Relaxed surfaces of Au31NiTl15PbP28Sb4 (Pm)

Miller indices refer to the conventional cell with roughly a = 6.0 Å, b = 11.3 Å, c = 27.0 Å, beta = 99.8°. A slab's termination, or an adsorbate's site, needn't be the most stable one. Unless it was free, the lattice is the bulk crystal's, which may come from another functional.

A (001) slab with CO added as an adsorbate (Au62CNi2OP56Pb2Sb8Tl30), relaxed in r2SCAN with the first 83 atoms held:
162
Lattice="11.2844 0 0 0 11.9474 0 0 0 41.0697" pbc="T T F"
Tl 0 1.32 6.283
Tl 5.642 2.28 6.419
Tl 5.642 8.224 6.447
Sb 2.628 10.077 6.947
Sb 8.656 10.077 6.947
Sb 2.632 4.129 6.997
Sb 8.652 4.129 6.997
Au 0 9.873 7.272
Au 0 3.997 7.447
Au 2.923 0.433 8.196
Au 8.362 0.433 8.196
Au 3.013 6.415 8.264
Au 8.271 6.415 8.264
Tl 0 6.999 8.309
P 3.492 2.634 8.85
P 7.792 2.634 8.85
P 3.512 8.649 8.853
P 7.772 8.649 8.853
Ni 5.642 2.668 9.173
Pb 5.642 5.291 9.207
Ni 5.642 8.765 9.205
Pb 5.642 11.392 9.194
Tl 0 0.247 9.375
Au 0 3.049 10.526
Au 0 9.022 10.526
P 2.347 3.262 10.615
P 8.938 3.262 10.615
P 2.347 9.236 10.615
P 8.938 9.236 10.615
Au 2.813 5.48 11.304
Au 8.472 5.48 11.304
Au 2.813 11.454 11.304
Au 8.472 11.454 11.304
P 3.297 1.747 11.918
P 7.988 1.747 11.918
Au 5.642 1.95 11.904
P 3.297 7.72 11.918
P 7.988 7.72 11.918
Au 5.642 7.924 11.904
Tl 5.642 4.821 12.515
Tl 5.642 10.795 12.515
Tl 0 5.418 12.614
Tl 0 11.392 12.614
Au 0 2.17 13.726
Au 0 8.144 13.726
P 2.335 2.352 13.807
P 8.95 2.352 13.807
P 2.335 8.325 13.807
P 8.95 8.325 13.807
Au 2.817 4.572 14.428
Au 8.467 4.572 14.428
Au 2.817 10.546 14.428
Au 8.467 10.546 14.428
P 3.307 0.813 15.062
P 7.977 0.813 15.062
Au 5.642 1.021 15.052
P 3.307 6.786 15.062
P 7.977 6.786 15.062
Au 5.642 6.995 15.052
Tl 5.642 3.862 15.816
Tl 5.642 9.836 15.816
Tl 0 4.424 15.945
Tl 0 10.398 15.945
Au 0 1.238 16.878
Au 0 7.211 16.878
P 2.337 1.431 16.954
P 8.947 1.431 16.954
P 2.337 7.405 16.954
P 8.947 7.405 16.954
Au 2.828 3.646 17.582
Au 8.457 3.646 17.582
Au 2.828 9.62 17.582
Au 8.457 9.62 17.582
P 3.307 5.864 18.213
P 7.977 5.864 18.213
P 3.307 11.837 18.213
P 7.977 11.837 18.213
Au 5.642 0.097 18.27
Au 5.642 6.071 18.27
Tl 5.642 2.92 19.086
Tl 5.642 8.893 19.086
Tl 0 3.464 19.195
Tl 0 9.438 19.195
Au 11.283 0.298 20.057
P 2.333 0.501 20.099
P 8.949 0.501 20.1
Au 11.283 6.267 20.078
P 2.333 6.474 20.105
P 8.949 6.475 20.105
Au 2.818 2.717 20.732
Au 8.464 2.717 20.732
Au 2.817 8.687 20.743
Au 8.465 8.688 20.743
P 3.307 4.932 21.36
P 7.973 4.932 21.36
Au 5.64 5.111 21.448
P 3.308 10.906 21.354
P 7.972 10.906 21.353
Au 5.64 11.085 21.45
Tl 5.639 1.91 22.388
Tl 5.639 7.883 22.381
Tl 11.281 2.528 22.45
Tl 11.282 8.502 22.471
Au 11.281 5.374 23.203
P 2.331 5.565 23.245
P 8.947 5.565 23.245
Au 11.281 11.351 23.22
P 2.33 11.542 23.235
P 8.948 11.542 23.235
Au 2.816 1.804 23.88
Au 8.462 1.804 23.88
Au 2.817 7.78 23.873
Au 8.461 7.78 23.873
P 3.304 4.018 24.503
P 7.973 4.018 24.503
P 3.305 9.998 24.486
P 7.971 9.998 24.486
Au 5.638 10.164 24.528
Au 5.638 4.178 24.561
Tl 11.28 1.562 25.785
Tl 5.636 6.805 25.841
Tl 11.279 7.542 25.788
Tl 5.637 0.821 25.862
Au 11.28 4.454 26.261
Au 11.279 10.436 26.257
P 2.339 4.634 26.384
P 8.936 4.634 26.384
P 2.339 10.618 26.367
P 8.935 10.618 26.368
Au 2.808 0.902 27.022
Au 8.467 0.902 27.022
Au 2.806 6.873 26.999
Au 8.468 6.873 26.999
Au 5.636 9.356 27.601
P 3.293 3.119 27.696
P 7.981 3.118 27.695
Au 5.637 3.351 27.654
P 3.302 9.089 27.653
P 7.97 9.088 27.653
Tl 11.28 6.748 29.226
Au 11.277 9.68 29.192
Tl 11.278 0.83 29.275
Au 11.279 3.723 29.255
P 2.319 3.799 29.543
P 8.955 3.798 29.543
P 2.328 9.787 29.489
P 8.942 9.785 29.49
Tl 5.636 11.302 29.94
Au 2.778 0.07 30.108
Au 8.495 0.07 30.108
Tl 5.639 5.256 30.05
Au 2.789 6.038 30.111
Au 8.486 6.037 30.109
Au 5.637 2.349 30.946
Au 5.635 8.528 31.2
Sb 3.032 2.308 31.443
Sb 8.241 2.307 31.443
Sb 3.003 8.31 31.41
Sb 8.265 8.306 31.41
Tl 11.274 9.92 32.211
C 5.513 5.828 33.265
O 5.307 6.09 34.342

A (001) slab with CO added as an adsorbate (Au62CNi2OP56Pb2Sb8Tl30), relaxed in r2SCAN with the first 77 atoms held:
162
Lattice="11.2844 0 0 0 11.9474 0 0 0 41.0697" pbc="T T F"
Tl 0 9.768 6.283
Sb 3.058 2.277 7.123
Sb 8.227 2.277 7.123
Sb 3.036 8.241 7.144
Sb 8.248 8.241 7.144
Au 5.642 8.421 7.448
Au 5.642 2.39 7.627
Au 2.787 0.023 8.423
Au 8.497 0.023 8.423
Au 2.782 5.976 8.444
Au 8.503 5.976 8.444
P 2.329 3.746 9.028
P 8.955 3.746 9.028
P 2.342 9.744 9.037
P 8.942 9.744 9.037
Tl 0 0.725 9.322
Au 0 3.644 9.281
Tl 0 6.699 9.322
Au 0 9.618 9.281
Tl 5.642 0 9.359
Tl 5.642 5.974 9.359
P 3.303 3.094 10.886
P 7.981 3.094 10.886
Au 5.642 3.317 10.87
P 3.303 9.068 10.886
P 7.981 9.068 10.886
Au 5.642 9.291 10.87
Au 2.823 0.878 11.547
Au 8.461 0.878 11.547
Au 2.823 6.852 11.547
Au 8.461 6.852 11.547
P 2.344 4.622 12.182
P 8.94 4.622 12.182
P 2.344 10.595 12.182
P 8.94 10.595 12.182
Au 0 4.436 12.278
Au 0 10.409 12.278
Tl 0 1.543 12.785
Tl 0 7.516 12.785
Tl 5.642 0.934 12.893
Tl 5.642 6.908 12.893
Au 5.642 4.189 14.003
Au 5.642 10.163 14.003
P 3.309 4.015 14.069
P 7.976 4.015 14.069
P 3.309 9.989 14.069
P 7.976 9.989 14.069
Au 2.823 1.801 14.7
Au 8.461 1.801 14.7
Au 2.823 7.775 14.7
Au 8.461 7.775 14.7
Au 0 5.365 15.334
P 2.333 5.56 15.322
P 8.952 5.56 15.322
Au 0 11.339 15.334
P 2.333 11.534 15.322
P 8.952 11.534 15.322
Tl 0 2.526 16.115
Tl 0 8.5 16.115
Tl 5.642 1.947 16.237
Tl 5.642 7.921 16.237
Au 5.642 5.123 17.13
Au 5.642 11.097 17.13
P 3.308 4.931 17.209
P 7.976 4.931 17.209
P 3.308 10.905 17.209
P 7.976 10.905 17.209
Au 2.818 2.715 17.83
Au 8.467 2.715 17.83
Au 2.818 8.688 17.83
Au 8.467 8.688 17.83
Au 0 0.294 18.497
P 2.334 0.501 18.465
P 8.95 0.501 18.465
Au 0 6.267 18.497
P 2.334 6.474 18.465
P 8.95 6.474 18.465
Tl 0 9.429 19.331
Tl 0 3.465 19.387
Tl 5.642 2.926 19.477
Tl 5.642 8.887 19.457
Au 5.642 0.102 20.284
Au 5.642 6.078 20.298
P 3.308 5.867 20.358
P 7.976 5.867 20.358
P 3.307 11.841 20.357
P 7.977 11.841 20.357
Au 2.819 3.655 21.003
Au 8.465 3.655 21.003
Au 2.822 9.624 20.996
Au 8.463 9.624 20.996
P 2.333 1.436 21.619
P 8.952 1.436 21.619
P 2.334 7.404 21.621
P 8.95 7.404 21.621
Au 0 1.249 21.702
Au 0 7.193 21.698
Tl 0 10.391 22.541
Tl 5.642 3.868 22.733
Tl 0 4.43 22.69
Tl 5.642 9.84 22.676
Au 5.642 7.002 23.424
P 3.308 0.82 23.506
P 7.976 0.82 23.506
Au 5.642 1.028 23.482
P 3.308 6.792 23.507
P 7.977 6.792 23.507
Au 2.829 4.58 24.16
Au 8.455 4.58 24.16
Au 2.829 10.554 24.155
Au 8.456 10.554 24.155
Au 0 2.18 24.845
P 2.336 2.36 24.77
P 8.948 2.36 24.77
Au 0 8.15 24.842
P 2.341 8.335 24.772
P 8.943 8.335 24.772
Tl 0 11.365 25.8
Tl 5.642 10.773 25.893
Tl 5.642 4.799 25.976
Tl 0 5.517 26.144
P 3.292 1.744 26.66
P 7.993 1.744 26.66
Au 5.642 1.948 26.652
P 3.303 7.723 26.657
P 7.982 7.723 26.657
Au 5.642 7.934 26.666
Au 2.823 5.481 27.253
Au 8.461 5.481 27.253
Au 2.832 11.438 27.27
Au 8.453 11.438 27.27
P 2.344 3.273 27.956
P 8.94 3.273 27.956
Au 0 8.993 27.982
P 2.355 9.227 27.961
P 8.929 9.227 27.961
Au 0 3.061 28.053
Tl 0 0.259 29.039
Pb 5.642 5.478 29.201
Pb 5.642 11.061 29.189
Ni 5.642 2.865 29.38
P 3.524 2.679 29.703
P 7.76 2.679 29.703
P 3.45 8.604 29.782
P 7.834 8.604 29.782
Ni 5.642 8.519 30.007
Au 3.035 0.438 30.301
Au 8.249 0.438 30.301
Au 2.89 6.371 30.318
Au 8.394 6.371 30.318
Tl 0 7.106 30.34
Au 0 3.82 31.108
Au 0 10.09 31.163
Sb 2.578 4.065 31.575
Sb 8.707 4.065 31.575
Sb 2.61 10.143 31.607
Sb 8.674 10.143 31.607
C 5.642 8.272 31.754
Tl 5.642 1.439 31.877
Tl 0 1.137 32.265
Tl 5.642 4.975 32.542
O 5.642 8.139 32.897

A (001) slab with CO added as an adsorbate (Au62CNi2OP56Pb2Sb8Tl30), relaxed in r2SCAN with the first 77 atoms held:
162
Lattice="11.2844 0 0 0 11.9474 0 0 0 41.0697" pbc="T T F"
Tl 0 9.768 6.283
Sb 3.058 2.277 7.123
Sb 8.227 2.277 7.123
Sb 3.036 8.241 7.144
Sb 8.248 8.241 7.144
Au 5.642 8.421 7.448
Au 5.642 2.39 7.627
Au 2.787 0.023 8.423
Au 8.497 0.023 8.423
Au 2.782 5.976 8.444
Au 8.503 5.976 8.444
P 2.329 3.746 9.028
P 8.955 3.746 9.028
P 2.342 9.744 9.037
P 8.942 9.744 9.037
Tl 0 0.725 9.322
Au 0 3.644 9.281
Tl 0 6.699 9.322
Au 0 9.618 9.281
Tl 5.642 0 9.359
Tl 5.642 5.974 9.359
P 3.303 3.094 10.886
P 7.981 3.094 10.886
Au 5.642 3.317 10.87
P 3.303 9.068 10.886
P 7.981 9.068 10.886
Au 5.642 9.291 10.87
Au 2.823 0.878 11.547
Au 8.461 0.878 11.547
Au 2.823 6.852 11.547
Au 8.461 6.852 11.547
P 2.344 4.622 12.182
P 8.94 4.622 12.182
P 2.344 10.595 12.182
P 8.94 10.595 12.182
Au 0 4.436 12.278
Au 0 10.409 12.278
Tl 0 1.543 12.785
Tl 0 7.516 12.785
Tl 5.642 0.934 12.893
Tl 5.642 6.908 12.893
Au 5.642 4.189 14.003
Au 5.642 10.163 14.003
P 3.309 4.015 14.069
P 7.976 4.015 14.069
P 3.309 9.989 14.069
P 7.976 9.989 14.069
Au 2.823 1.801 14.7
Au 8.461 1.801 14.7
Au 2.823 7.775 14.7
Au 8.461 7.775 14.7
Au 0 5.365 15.334
P 2.333 5.56 15.322
P 8.952 5.56 15.322
Au 0 11.339 15.334
P 2.333 11.534 15.322
P 8.952 11.534 15.322
Tl 0 2.526 16.115
Tl 0 8.5 16.115
Tl 5.642 1.947 16.237
Tl 5.642 7.921 16.237
Au 5.642 5.123 17.13
Au 5.642 11.097 17.13
P 3.308 4.931 17.209
P 7.976 4.931 17.209
P 3.308 10.905 17.209
P 7.976 10.905 17.209
Au 2.818 2.715 17.83
Au 8.467 2.715 17.83
Au 2.818 8.688 17.83
Au 8.467 8.688 17.83
Au 0 0.294 18.497
P 2.334 0.501 18.465
P 8.95 0.501 18.465
Au 0 6.267 18.497
P 2.334 6.474 18.465
P 8.95 6.474 18.465
Tl 0.003 3.464 19.388
Tl 0 9.431 19.353
Tl 5.638 2.933 19.494
Tl 5.645 8.899 19.487
Au 5.643 0.105 20.293
Au 5.643 6.08 20.308
P 3.308 5.868 20.356
P 7.977 5.868 20.356
P 3.309 11.844 20.357
P 7.978 11.845 20.358
Au 2.82 3.655 20.998
Au 8.465 3.655 20.994
Au 2.826 9.625 20.988
Au 8.462 9.627 20.989
P 2.335 1.436 21.619
P 8.951 1.438 21.62
P 2.337 7.407 21.613
P 8.951 7.408 21.611
Au 0.001 1.252 21.71
Au 0.002 7.201 21.688
Tl 0.004 10.401 22.576
Tl 0.002 4.444 22.691
Tl 5.641 9.851 22.746
Tl 5.643 3.878 22.768
P 3.311 0.82 23.508
P 7.978 0.826 23.51
Au 5.644 1.035 23.503
P 3.313 6.79 23.499
P 7.977 6.794 23.499
Au 5.645 7.01 23.494
Au 8.461 10.556 24.146
Au 2.829 4.58 24.152
Au 8.464 4.585 24.152
Au 2.825 10.553 24.156
P 8.951 8.332 24.749
Au 0.005 2.187 24.835
P 2.339 2.363 24.766
P 8.956 2.367 24.766
Au 0.002 8.146 24.821
P 2.338 8.325 24.752
Tl 0.009 11.398 25.867
Tl 5.654 4.816 26.039
Tl 5.639 10.802 26.034
Tl 0.005 5.533 26.158
P 3.3 1.743 26.649
Au 5.647 1.951 26.634
P 3.301 7.707 26.633
P 7.983 7.722 26.63
Au 5.641 7.921 26.589
P 7.997 1.759 26.653
Au 2.812 11.443 27.236
Au 8.478 11.461 27.24
Au 2.832 5.466 27.259
Au 8.466 5.485 27.265
P 2.334 9.223 27.917
P 8.937 9.242 27.919
Au 0.008 3.041 28.044
P 2.352 3.255 27.961
P 8.951 3.272 27.959
Au 11.277 8.978 27.957
Tl 0.106 0.228 29.184
Pb 5.618 5.306 29.339
Ni 5.619 8.741 29.321
Pb 5.615 11.36 29.347
Ni 5.649 2.689 29.383
P 3.503 2.636 29.723
P 7.793 2.66 29.72
P 3.486 8.628 29.689
P 7.752 8.661 29.672
Tl 11.269 6.995 30.226
Au 2.988 6.397 30.301
Au 8.255 6.439 30.278
Au 2.971 0.421 30.352
Au 8.315 0.443 30.359
Au 11.281 3.987 31.155
Au 11.266 9.885 31.261
Sb 2.62 4.113 31.583
Sb 8.636 4.178 31.569
Sb 2.613 10.068 31.589
Sb 8.632 10.071 31.588
Tl 5.673 2.322 32.147
Tl 5.62 8.22 32.09
Tl 10.693 1.329 32.276
C 2.284 0.835 34.082
O 3.196 0.936 34.738
